Relaxed structures: Fm-3m Xe(110) on P63/mmc SrIn2P2(0001)

6 cells of Xe(110) on 11 of SrIn2P2(0001), with [1-1-1] along [5-4-10]; the film is strained by +3.8% and −2.6% in the plane and −0.4% along its normal. The learned potential PET-MAD placed the film on the substrate, for up to three pairs of terminations. DFT then relaxed up to 6 Å on each side of the interface, with the rest of the substrate held and the rest of the film rigid, and the same atoms of each slab alone.

The interface (In66P66Sr33Xe54), relaxed in r2SCAN+rVV10:
219
Lattice="-2.0538 10.6718 0 -14.3765 -3.5573 0 0 0 60.48" pbc="T T F"
In -12.323 -2.37 7.761
In -14.377 1.187 7.761
In -10.269 1.187 7.761
In -6.162 1.187 7.761
In -2.054 1.188 7.761
In -12.323 4.745 7.761
In -8.216 4.745 7.761
In -4.108 4.745 7.761
In -10.269 8.302 7.761
In -6.162 8.302 7.761
In -2.054 8.302 7.761
P -14.377 -1.183 8.973
P -10.269 -1.183 8.973
P -6.161 -1.183 8.973
P -12.323 2.374 8.973
P -8.215 2.374 8.973
P -4.108 2.374 8.973
P -14.377 5.932 8.973
P -10.269 5.932 8.973
P -6.161 5.932 8.973
P -2.054 5.932 8.973
P -4.108 9.489 8.973
Sr -12.323 0.002 10.9
Sr -8.215 0.002 10.9
Sr -4.107 0.002 10.9
Sr 0 0.002 10.9
Sr -14.376 3.559 10.9
Sr -10.269 3.559 10.9
Sr -6.161 3.559 10.9
Sr -2.054 3.559 10.9
Sr -12.323 7.116 10.9
Sr -8.215 7.116 10.9
Sr -4.107 7.116 10.9
P -12.323 -2.372 12.883
P -14.377 1.186 12.883
P -10.269 1.186 12.883
P -6.161 1.186 12.883
P -2.054 1.186 12.883
P -12.323 4.743 12.883
P -8.215 4.743 12.883
P -4.108 4.743 12.883
P -10.269 8.3 12.883
P -6.161 8.3 12.883
P -2.054 8.3 12.883
In -14.377 -1.186 14.017
In -10.269 -1.186 14.017
In -6.161 -1.186 14.017
In -12.323 2.372 14.017
In -8.215 2.372 14.017
In -4.108 2.371 14.017
In -14.377 5.929 14.017
In -10.269 5.929 14.017
In -6.161 5.929 14.017
In -2.054 5.929 14.017
In -4.108 9.486 14.017
In -14.377 -1.186 16.796
In -10.269 -1.186 16.796
In -6.161 -1.186 16.796
In -12.323 2.372 16.796
In -8.215 2.372 16.796
In -4.108 2.371 16.796
In -14.377 5.929 16.796
In -10.269 5.929 16.796
In -6.161 5.929 16.796
In -2.054 5.929 16.796
In -4.108 9.486 16.796
P -12.323 -2.372 17.931
P -14.377 1.186 17.931
P -10.269 1.186 17.931
P -6.161 1.186 17.931
P -2.054 1.186 17.931
P -12.323 4.743 17.931
P -8.215 4.743 17.931
P -4.108 4.743 17.931
P -10.269 8.3 17.931
P -6.161 8.3 17.931
P -2.054 8.3 17.931
Sr -12.323 0 19.877
Sr -8.215 0 19.877
Sr -4.108 0 19.877
Sr 0 0 19.877
Sr -14.377 3.557 19.877
Sr -10.269 3.557 19.877
Sr -6.161 3.557 19.877
Sr -2.054 3.557 19.877
Sr -12.323 7.114 19.877
Sr -8.215 7.115 19.877
Sr -4.108 7.114 19.877
P -14.377 -1.186 21.823
P -10.269 -1.186 21.823
P -6.161 -1.186 21.823
P -12.323 2.372 21.823
P -8.215 2.372 21.823
P -4.108 2.371 21.823
P -14.377 5.929 21.823
P -10.269 5.929 21.823
P -6.161 5.929 21.823
P -2.054 5.929 21.823
P -4.108 9.486 21.823
In -12.323 -2.372 22.957
In -14.377 1.186 22.957
In -10.269 1.186 22.957
In -6.161 1.186 22.957
In -2.054 1.186 22.957
In -12.323 4.743 22.957
In -8.215 4.743 22.957
In -4.108 4.743 22.957
In -10.269 8.3 22.957
In -6.161 8.3 22.957
In -2.054 8.3 22.957
In -12.323 -2.372 25.736
In -14.377 1.186 25.736
In -10.269 1.186 25.736
In -6.161 1.186 25.736
In -2.054 1.186 25.736
In -12.323 4.743 25.736
In -8.215 4.743 25.736
In -4.108 4.743 25.736
In -10.269 8.3 25.736
In -6.161 8.3 25.736
In -2.054 8.3 25.736
P -14.377 -1.186 26.871
P -10.269 -1.186 26.871
P -6.161 -1.186 26.871
P -12.323 2.372 26.871
P -8.215 2.372 26.871
P -4.108 2.371 26.871
P -14.377 5.929 26.871
P -10.269 5.929 26.871
P -6.161 5.929 26.871
P -2.054 5.929 26.871
P -4.108 9.486 26.871
Sr -4.062 -0.027 28.787
Sr -0.042 0.019 28.848
Sr -14.42 3.544 28.807
Sr -6.202 3.527 28.785
Sr -10.239 3.575 28.848
Sr -2.007 3.591 28.838
Sr -12.281 7.132 28.833
Sr -8.266 7.088 28.782
Sr -4.051 7.137 28.846
Sr -12.316 -0.044 28.852
Sr -8.279 0.037 28.857
P -8.267 4.714 30.729
P -12.306 -2.353 30.812
P -14.429 1.185 30.812
P -2.017 1.185 30.794
P -10.309 8.292 30.77
P -2.112 8.291 30.799
P -10.232 1.19 30.854
P -6.23 1.209 30.894
P -12.234 4.803 30.884
P -4.036 4.792 30.885
P -6.067 8.323 30.862
In -6.176 -1.24 31.441
In -12.34 2.353 31.437
In -14.421 5.907 31.433
In -6.233 5.878 31.426
In -4.084 2.351 31.458
In -14.361 -1.164 32.141
In -10.255 -1.196 32.229
In -8.275 2.502 32.474
In -10.148 5.983 32.475
In -1.979 6.029 32.502
In -4.047 9.533 32.481
Xe -5.994 5.987 34.849
Xe -6.784 -1.348 34.933
Xe -3.144 2.61 34.929
Xe -13.177 3.868 34.987
Xe -15.863 6.934 35.355
Xe -10.272 1.099 35.63
Xe -9.529 5.077 37.135
Xe -13.857 0.093 37.283
Xe -2.426 6.635 37.265
Xe -5.372 9.717 37.303
Xe -6.532 2.112 37.377
Xe -12.49 8.005 37.376
Xe -13.119 4.037 39.389
Xe -2.931 2.878 39.529
Xe -5.97 5.884 39.496
Xe -8.992 8.879 39.489
Xe -16.222 7.039 39.576
Xe -10.069 1.12 39.675
Xe -13.661 0.236 41.666
Xe -6.473 2.015 41.666
Xe -9.554 4.979 41.666
Xe -2.365 6.758 41.666
Xe -12.634 7.943 41.666
Xe -5.446 9.722 41.666
Xe -10.067 1.125 43.822
Xe -2.879 2.904 43.822
Xe -13.148 4.09 43.822
Xe -5.96 5.869 43.822
Xe -16.229 7.054 43.822
Xe -9.04 8.833 43.822
Xe -13.661 0.236 45.978
Xe -6.473 2.015 45.978
Xe -9.554 4.979 45.978
Xe -2.365 6.758 45.978
Xe -12.634 7.943 45.978
Xe -5.446 9.722 45.978
Xe -10.079 1.136 48.188
Xe -2.891 2.915 48.188
Xe -13.159 4.101 48.188
Xe -5.971 5.88 48.188
Xe -16.24 7.065 48.188
Xe -9.052 8.844 48.188
Xe -13.673 0.232 50.362
Xe -6.484 2.011 50.362
Xe -9.565 4.975 50.362
Xe -2.377 6.754 50.362
Xe -12.646 7.94 50.362
Xe -5.458 9.719 50.362
Xe -10.085 1.107 52.577
Xe -2.897 2.886 52.577
Xe -13.165 4.071 52.577
Xe -5.977 5.85 52.577
Xe -16.246 7.036 52.577
Xe -9.058 8.814 52.577

The strained slab of Fm-3m Xe(110) alone (Xe54), relaxed in r2SCAN+rVV10:
54
Lattice="-2.0538 10.6718 0 -14.3765 -3.5573 0 0 0 30.72" pbc="T T F"
Xe -10.069 1.131 6.607
Xe -2.889 2.911 6.604
Xe -13.155 4.1 6.593
Xe -5.96 5.88 6.59
Xe -16.23 7.072 6.613
Xe -9.036 8.845 6.605
Xe -13.668 0.254 8.819
Xe -6.486 2.037 8.825
Xe -9.568 5 8.835
Xe -2.37 6.779 8.839
Xe -12.646 7.967 8.831
Xe -5.46 9.739 8.831
Xe -10.068 1.145 11.007
Xe -2.88 2.932 11.005
Xe -13.149 4.111 11.029
Xe -5.964 5.89 11.024
Xe -16.242 7.062 11.02
Xe -9.049 8.838 11.018
Xe -13.658 0.253 13.219
Xe -6.47 2.032 13.219
Xe -9.551 4.996 13.219
Xe -2.362 6.775 13.219
Xe -12.631 7.96 13.219
Xe -5.443 9.739 13.219
Xe -10.064 1.142 15.375
Xe -2.876 2.921 15.375
Xe -13.145 4.107 15.375
Xe -5.957 5.885 15.375
Xe -16.226 7.071 15.375
Xe -9.037 8.85 15.375
Xe -13.658 0.253 17.531
Xe -6.47 2.032 17.531
Xe -9.551 4.996 17.531
Xe -2.362 6.775 17.531
Xe -12.631 7.96 17.531
Xe -5.443 9.739 17.531
Xe -10.076 1.153 19.741
Xe -2.888 2.932 19.741
Xe -13.156 4.118 19.741
Xe -5.968 5.896 19.741
Xe -16.237 7.082 19.741
Xe -9.049 8.861 19.741
Xe -13.67 0.249 21.915
Xe -6.481 2.028 21.915
Xe -9.562 4.992 21.915
Xe -2.374 6.771 21.915
Xe -12.643 7.957 21.915
Xe -5.455 9.735 21.915
Xe -10.082 1.124 24.13
Xe -2.894 2.902 24.13
Xe -13.162 4.088 24.13
Xe -5.974 5.867 24.13
Xe -16.243 7.053 24.13
Xe -9.055 8.831 24.13
